Relaxed structures from a DFT study of the bcc W(110) / 2 atomic planes of rock-salt TiN(001) / bcc W(110) junction

They can include metastable forms and reference structures, such as a clean host or a free molecule. Learned potentials proposed many of the starting structures, and made any amorphous part.

The stack (N24Ti24W146), relaxed in r2SCAN under constraints:
194
Lattice="8.3103 0 0 3.8502 12.8571 0 0 0 38" pbc="T T F"
W 6.777 0.429 6.5
W 3.709 1.286 6.5
W 0.642 2.143 6.5
W 5.885 3 6.5
W 2.817 3.857 6.5
W 8.06 4.714 6.5
W 4.993 5.571 6.5
W 1.925 6.429 6.5
W 7.168 7.286 6.5
W 4.101 8.143 6.5
W 9.343 9 6.5
W 6.276 9.857 6.5
W 3.209 10.714 6.5
W 8.451 11.571 6.5
W 5.384 12.428 6.5
W 0 0 8.738
W 5.243 0.857 8.738
W 2.175 1.714 8.738
W 7.418 2.571 8.738
W 4.351 3.429 8.738
W 1.283 4.286 8.738
W 6.526 5.143 8.738
W 3.459 6 8.738
W 8.702 6.857 8.738
W 5.634 7.714 8.738
W 2.567 8.571 8.738
W 7.81 9.429 8.738
W 4.742 10.286 8.738
W 9.985 11.143 8.738
W 6.918 12 8.738
W 6.796 0.437 10.92
W 11.501 10.701 10.925
W 8.461 11.55 10.911
W 5.375 12.444 10.913
W 3.717 1.315 10.955
W 0.669 2.161 10.984
W 5.898 3.023 10.988
W 2.829 3.856 11.031
W 8.065 4.722 11.022
W 4.991 5.575 11.029
W 10.228 6.421 11.025
W 7.155 7.293 11.032
W 4.085 8.121 10.996
W 9.319 8.981 10.989
W 6.268 9.828 10.963
W 6.921 11.999 12.989
W 5.319 0.815 13.105
W 4.664 10.32 13.125
W 9.975 11.149 13.109
W 3.861 12.846 13.106
W 7.436 2.52 13.213
W 10.856 8.615 13.231
W 2.249 1.669 13.311
W 4.422 3.397 13.297
W 9.572 4.22 13.306
W 6.555 5.195 13.284
W 3.409 5.955 13.312
W 8.706 6.923 13.297
W 5.559 7.755 13.313
W 7.743 9.478 13.33
W 5.597 11.992 15.194
W 8.264 11.988 15.188
W 0.624 1.628 15.453
W 5.312 1.848 15.466
W 2.924 3.673 15.527
W 7.072 7.436 15.535
W 4.672 9.315 15.524
W 9.377 9.468 15.48
W 11.102 11.941 15.501
W 7.141 3.765 15.598
W 5.011 5.603 15.589
W 9.182 5.603 15.643
W 2.889 7.424 15.662
N 6.931 11.979 16.941
Ti 6.998 9.838 17.056
Ti 3.019 1.238 17.172
N 0.938 1.32 17.589
N 5.078 1.313 17.611
Ti 7.164 1.293 17.6
N 2.962 3.424 17.628
Ti 4.823 11.929 17.644
Ti 9.037 11.929 17.633
Ti 5.03 3.462 17.653
N 7.128 3.501 17.687
Ti 9.213 3.456 17.679
N 5.013 5.577 17.731
N 7.049 7.737 17.742
N 4.977 9.81 17.736
N 9.019 9.797 17.701
Ti 11.138 9.783 17.66
N 11.081 11.975 17.654
Ti 2.949 5.573 17.777
Ti 7.077 5.634 17.784
N 9.163 5.582 17.751
N 2.889 7.655 17.804
Ti 5.039 7.703 17.791
Ti 9.067 7.701 17.82
Ti 0.99 1.261 19.648
N 3.007 1.226 19.725
Ti 5.018 1.26 19.677
N 7.167 1.308 19.664
Ti 2.979 3.329 19.684
N 5.044 3.386 19.737
Ti 7.107 3.39 19.692
N 9.204 3.38 19.717
N 8.93 12.01 19.732
N 2.928 5.461 19.781
Ti 5.026 5.5 19.815
N 7.094 5.538 19.84
Ti 9.154 5.506 19.789
N 11.136 9.844 19.814
Ti 4.87 9.891 19.836
Ti 9.083 9.89 19.824
N 4.888 12.022 19.767
Ti 11.079 12.036 19.808
N 4.978 7.65 19.857
N 9.119 7.642 19.879
Ti 2.892 7.67 19.868
Ti 7.037 7.725 20.297
Ti 6.908 11.981 20.412
N 6.976 9.84 20.527
W 7.167 1.538 21.806
W 9.185 3.359 21.825
W 2.985 1.526 21.933
W 5.045 3.36 21.879
W 2.915 5.197 21.87
W 7.133 5.289 21.941
W 9.235 12.504 21.944
W 4.744 7.114 22.002
W 9.432 7.334 22.015
W 11.115 9.878 21.968
W 4.529 12.352 21.988
W 5.642 9.832 22.28
W 8.309 9.827 22.275
W 6.163 12.341 24.138
W 7.51 0.348 24.237
W 4.497 1.207 24.155
W 1.351 2.04 24.171
W 6.648 3.007 24.156
W 3.502 3.767 24.184
W 8.794 4.742 24.162
W 5.635 5.565 24.171
W 7.808 7.293 24.157
W 2.621 6.443 24.255
W 9.243 11.499 24.343
W 4.738 8.147 24.363
W 10.046 8.973 24.362
W 3.931 10.671 24.359
W 6.985 9.82 24.479
W 2.901 1.669 26.436
W 8.138 2.541 26.443
W 5.066 3.387 26.439
W 1.991 4.24 26.446
W 7.228 5.107 26.437
W 5.971 0.841 26.472
W 4.159 5.939 26.48
W 9.388 6.802 26.484
W 6.339 7.648 26.513
W 3.26 8.525 26.547
W 10.716 11.118 26.543
W 7.638 11.991 26.505
W 4.588 12.838 26.479
W 8.531 9.375 26.555
W 5.445 10.269 26.557
W 7.49 0.391 28.729
W 4.422 1.248 28.729
W 1.355 2.105 28.729
W 6.598 2.962 28.729
W 3.53 3.819 28.729
W 8.773 4.676 28.729
W 5.706 5.534 28.729
W 2.638 6.391 28.729
W 7.881 7.248 28.729
W 4.814 8.105 28.729
W 10.057 8.962 28.729
W 6.989 9.819 28.729
W 3.922 10.676 28.729
W 9.165 11.534 28.729
W 6.097 12.391 28.729
W 5.956 0.819 30.968
W 2.889 1.677 30.968
W 8.132 2.534 30.968
W 5.064 3.391 30.968
W 1.997 4.248 30.968
W 7.239 5.105 30.968
W 4.172 5.962 30.968
W 9.415 6.819 30.968
W 6.347 7.676 30.968
W 3.28 8.534 30.968
W 8.523 9.391 30.968
W 5.455 10.248 30.968
W 10.698 11.105 30.968
W 7.631 11.962 30.968
W 4.563 12.819 30.968

The stack (N24Ti24W146), relaxed in r2SCAN under constraints:
194
Lattice="8.3103 0 0 3.8502 12.8571 0 0 0 38" pbc="T T F"
W 6.425 0.21 6.5
W 3.357 1.067 6.5
W 8.6 1.924 6.5
W 5.533 2.781 6.5
W 2.465 3.638 6.5
W 7.708 4.496 6.5
W 4.641 5.353 6.5
W 9.884 6.21 6.5
W 6.816 7.067 6.5
W 3.749 7.924 6.5
W 8.992 8.781 6.5
W 5.924 9.638 6.5
W 11.167 10.496 6.5
W 8.1 11.353 6.5
W 5.032 12.21 6.5
W 4.891 0.638 8.738
W 1.824 1.496 8.738
W 7.067 2.353 8.738
W 3.999 3.21 8.738
W 9.242 4.067 8.738
W 6.175 4.924 8.738
W 3.107 5.781 8.738
W 8.35 6.638 8.738
W 5.283 7.496 8.738
W 10.525 8.353 8.738
W 7.458 9.21 8.738
W 4.391 10.067 8.738
W 9.633 10.924 8.738
W 6.566 11.781 8.738
W 11.809 12.638 8.738
W 6.441 0.223 10.942
W 3.364 1.094 10.949
W 5.918 9.612 10.949
W 11.151 10.482 10.942
W 8.107 11.345 10.911
W 5.025 12.218 10.911
W 8.619 1.945 10.991
W 5.546 2.81 10.988
W 2.475 3.65 11.023
W 7.715 4.502 11.031
W 4.641 5.353 11.026
W 9.877 6.203 11.031
W 6.807 7.055 11.023
W 3.736 7.895 10.987
W 8.973 8.76 10.991
W 6.566 11.781 13.002
W 4.921 0.639 13.107
W 4.36 10.067 13.107
W 9.598 10.927 13.117
W 11.845 12.636 13.117
W 7.087 2.33 13.241
W 10.506 8.375 13.242
W 1.908 1.477 13.252
W 4.033 3.214 13.263
W 9.231 4.02 13.319
W 6.21 4.954 13.333
W 3.072 5.752 13.333
W 8.361 6.685 13.32
W 5.249 7.491 13.263
W 7.374 9.228 13.252
W 7.869 11.704 15.206
W 5.262 11.858 15.206
W 6.589 0.157 15.283
W 11.002 10.548 15.283
W 0.505 1.636 15.514
W 8.776 9.07 15.514
W 4.64 1.803 15.576
W 2.559 3.493 15.646
W 4.64 5.353 15.647
W 6.722 7.213 15.647
W 4.641 8.901 15.575
W 6.729 3.486 15.661
W 8.795 5.352 15.677
W 2.551 7.218 15.661
N 6.565 11.781 17.223
Ti 2.674 1.056 17.424
Ti 6.606 9.65 17.424
N 10.721 11.781 17.4
Ti 8.742 11.682 17.541
Ti 4.389 11.882 17.541
N 0.581 1.174 17.648
N 4.571 9.502 17.65
N 8.699 9.532 17.648
N 4.709 1.203 17.65
Ti 6.798 1.21 17.71
Ti 10.793 9.495 17.71
N 2.608 3.279 17.809
N 6.765 3.272 17.823
Ti 8.87 3.274 17.835
N 8.795 5.353 17.826
N 2.515 7.434 17.823
N 6.672 7.426 17.809
Ti 8.721 7.431 17.835
Ti 4.667 3.321 17.887
Ti 6.71 5.347 17.912
Ti 2.57 5.358 17.912
N 4.64 5.353 17.899
Ti 4.613 7.384 17.887
N 8.615 11.739 19.624
N 4.516 11.824 19.624
Ti 4.714 0.982 19.683
N 6.81 0.992 19.749
N 2.705 1.069 19.668
N 6.575 9.636 19.668
Ti 4.567 9.723 19.682
N 10.78 9.714 19.748
Ti 6.565 11.781 19.666
Ti 10.721 11.781 19.65
Ti 0.659 1.04 19.751
Ti 8.622 9.666 19.75
Ti 6.822 3.127 19.877
N 8.877 3.141 19.854
Ti 8.796 5.352 19.887
Ti 2.459 7.578 19.877
N 8.714 7.565 19.854
Ti 2.619 3.174 20.008
N 4.736 3.216 19.954
N 2.546 5.347 19.999
N 6.735 5.358 19.999
N 4.545 7.49 19.954
Ti 6.662 7.531 20.008
Ti 4.64 5.353 20.066
W 8.329 11.523 21.846
W 4.802 12.04 21.845
W 6.57 0.627 21.855
W 3.021 1.056 21.872
W 6.26 9.65 21.871
W 11.02 10.078 21.854
W 8.809 2.654 21.977
W 5.212 2.956 21.986
W 7.288 5.153 22.045
W 1.992 5.552 22.045
W 4.069 7.75 21.986
W 8.781 8.052 21.977
W 4.842 0.667 24.108
W 1.734 1.472 24.144
W 7.547 9.234 24.144
W 4.438 10.039 24.108
W 9.669 10.919 24.086
W 6.565 11.781 24.097
W 11.772 12.644 24.086
W 6.994 2.405 24.15
W 3.856 3.2 24.153
W 9.184 4.086 24.168
W 8.407 6.62 24.168
W 5.425 7.506 24.154
W 10.596 8.301 24.15
W 6.085 4.908 24.255
W 3.196 5.798 24.254
W 6.402 0.208 26.356
W 3.333 1.058 26.365
W 8.56 1.919 26.378
W 5.495 2.764 26.388
W 2.436 3.625 26.407
W 7.692 4.501 26.41
W 4.64 5.353 26.432
W 9.899 6.205 26.41
W 6.845 7.08 26.407
W 3.785 7.942 26.388
W 9.031 8.787 26.378
W 5.948 9.648 26.365
W 11.189 10.498 26.356
W 8.106 11.36 26.362
W 5.025 12.202 26.362
W 4.891 0.639 28.623
W 1.823 1.496 28.623
W 7.066 2.353 28.623
W 3.999 3.21 28.623
W 9.241 4.067 28.623
W 6.174 4.924 28.623
W 3.107 5.781 28.623
W 8.349 6.639 28.623
W 5.282 7.496 28.623
W 10.525 8.353 28.623
W 7.457 9.21 28.623
W 4.39 10.067 28.623
W 9.633 10.924 28.623
W 6.565 11.781 28.623
W 11.808 12.639 28.623
W 6.424 0.21 30.861
W 3.357 1.067 30.861
W 8.6 1.924 30.861
W 5.532 2.781 30.861
W 2.465 3.639 30.861
W 7.708 4.496 30.861
W 4.64 5.353 30.861
W 9.883 6.21 30.861
W 6.816 7.067 30.861
W 3.748 7.924 30.861
W 8.991 8.781 30.861
W 5.924 9.639 30.861
W 11.167 10.496 30.861
W 8.099 11.353 30.861
W 5.032 12.21 30.861

One of the parted halves (N24Ti24W72), relaxed in r2SCAN with the first 30 atoms held:
120
Lattice="8.3103 0 0 3.8502 12.8571 0 0 0 38" pbc="T T F"
W 2.014 0.058 6.5
W 7.256 0.915 6.5
W 4.189 1.772 6.5
W 1.121 2.629 6.5
W 6.364 3.486 6.5
W 3.297 4.343 6.5
W 8.54 5.2 6.5
W 5.472 6.058 6.5
W 2.405 6.915 6.5
W 7.648 7.772 6.5
W 4.58 8.629 6.5
W 9.823 9.486 6.5
W 6.756 10.343 6.5
W 3.688 11.2 6.5
W 8.931 12.057 6.5
W 0.48 0.486 8.738
W 5.723 1.343 8.738
W 2.655 2.2 8.738
W 7.898 3.058 8.738
W 4.831 3.915 8.738
W 1.763 4.772 8.738
W 7.006 5.629 8.738
W 3.939 6.486 8.738
W 9.181 7.343 8.738
W 6.114 8.2 8.738
W 3.047 9.057 8.738
W 8.289 9.915 8.738
W 5.222 10.772 8.738
W 10.465 11.629 8.738
W 7.397 12.486 8.738
W 1.121 2.628 10.94
W 1.976 0.044 10.974
W 7.227 0.901 10.955
W 4.173 1.777 10.957
W 6.38 3.478 10.956
W 3.326 4.354 10.955
W 8.576 5.211 10.973
W 5.511 6.058 10.983
W 2.432 6.924 10.993
W 7.671 7.769 10.998
W 4.588 8.636 10.996
W 9.816 9.476 10.996
W 6.732 10.343 10.999
W 3.661 11.188 10.993
W 8.892 12.054 10.983
W 2.576 2.181 13.126
W 7.975 3.071 13.126
W 0.328 0.474 13.194
W 5.654 1.358 13.199
W 4.898 3.892 13.199
W 1.914 4.779 13.193
W 7.084 5.574 13.221
W 4.038 6.501 13.214
W 10.366 11.607 13.214
W 7.319 12.536 13.222
W 9.228 7.301 13.253
W 6.15 8.196 13.254
W 3.046 9.054 13.27
W 8.254 9.914 13.255
W 5.175 10.807 13.253
W 1.665 0.323 15.384
W 3.77 2.51 15.369
W 6.784 2.731 15.369
W 8.886 4.921 15.383
W 5.224 5.27 15.402
W 9.178 12.831 15.402
W 2.721 6.869 15.463
W 7.459 7.313 15.478
W 4.833 8.797 15.493
W 9.568 9.305 15.493
W 6.94 10.787 15.478
W 3.371 11.233 15.463
Ti 7.431 0.492 17.333
Ti 1.121 2.62 17.291
Ti 3.121 4.748 17.333
N 3.215 2.612 17.439
N 7.337 2.628 17.439
Ti 3.307 0.422 17.451
N 1.227 0.47 17.458
Ti 5.276 2.619 17.493
Ti 7.245 4.818 17.451
N 9.324 4.771 17.457
Ti 5.152 6.924 17.509
Ti 9.292 6.957 17.539
Ti 5.11 11.14 17.54
Ti 9.249 11.174 17.51
N 5.373 0.425 17.572
N 5.178 4.815 17.572
N 3.045 6.89 17.594
N 7.226 6.957 17.617
Ti 3.045 9.049 17.565
N 5.108 9.014 17.646
Ti 7.201 9.049 17.572
N 9.293 9.084 17.646
N 7.176 11.14 17.617
N 11.357 11.208 17.595
Ti 1.19 0.523 19.411
Ti 3.204 2.626 19.402
Ti 7.347 2.614 19.402
Ti 9.362 4.717 19.41
Ti 5.352 0.468 19.488
N 1.121 2.62 19.483
Ti 5.199 4.772 19.488
Ti 3.06 6.847 19.526
Ti 11.342 11.249 19.527
N 3.251 0.496 19.604
N 7.431 0.498 19.58
N 5.276 2.62 19.633
N 3.121 4.741 19.579
N 7.301 4.743 19.604
Ti 7.256 6.914 19.552
Ti 5.096 9.013 19.586
Ti 9.305 9.084 19.586
Ti 7.146 11.183 19.552
N 5.153 6.884 19.702
N 9.319 6.884 19.683
N 3.046 9.048 19.724
N 7.201 9.048 19.744
N 5.082 11.212 19.684
N 9.248 11.213 19.703

One of the parted halves (W75), relaxed in r2SCAN with the first 30 atoms held:
75
Lattice="8.3103 0 0 3.8502 12.8571 0 0 0 38" pbc="T T F"
W 4.119 0.055 28.464
W 1.051 0.912 28.464
W 6.294 1.769 28.464
W 3.227 2.627 28.464
W 8.47 3.484 28.464
W 5.402 4.341 28.464
W 2.335 5.198 28.464
W 7.578 6.055 28.464
W 4.51 6.912 28.464
W 9.753 7.769 28.464
W 6.686 8.627 28.464
W 3.618 9.484 28.464
W 8.861 10.341 28.464
W 5.794 11.198 28.464
W 11.036 12.055 28.464
W 2.585 0.484 30.702
W 7.828 1.341 30.702
W 4.761 2.198 30.702
W 1.693 3.055 30.702
W 6.936 3.912 30.702
W 3.869 4.769 30.702
W 9.111 5.627 30.702
W 6.044 6.484 30.702
W 2.977 7.341 30.702
W 8.219 8.198 30.702
W 5.152 9.055 30.702
W 10.395 9.912 30.702
W 7.327 10.769 30.702
W 4.26 11.627 30.702
W 9.503 12.484 30.702
W 2.585 0.484 21.817
W 7.827 1.342 21.818
W 4.759 2.198 21.818
W 1.692 3.055 21.818
W 6.934 3.913 21.818
W 3.868 4.77 21.818
W 9.111 5.626 21.818
W 6.044 6.484 21.818
W 2.976 7.341 21.818
W 8.22 8.198 21.818
W 5.152 9.056 21.818
W 10.395 9.913 21.818
W 7.327 10.769 21.818
W 4.259 11.627 21.818
W 9.502 12.484 21.818
W 4.118 0.055 23.977
W 1.051 0.913 23.977
W 6.294 1.77 23.978
W 3.226 2.627 23.977
W 8.469 3.484 23.978
W 5.402 4.341 23.978
W 2.335 5.198 23.977
W 7.577 6.055 23.978
W 4.51 6.913 23.978
W 9.753 7.77 23.978
W 6.685 8.627 23.978
W 3.618 9.484 23.978
W 8.861 10.341 23.978
W 5.793 11.198 23.977
W 11.036 12.055 23.977
W 2.585 0.484 26.222
W 7.828 1.341 26.222
W 4.76 2.198 26.222
W 1.693 3.055 26.222
W 6.936 3.912 26.222
W 3.868 4.77 26.222
W 9.111 5.627 26.222
W 6.044 6.484 26.222
W 2.976 7.341 26.222
W 8.219 8.198 26.222
W 5.152 9.055 26.222
W 10.395 9.912 26.222
W 7.327 10.77 26.222
W 4.26 11.627 26.222
W 9.502 12.484 26.222
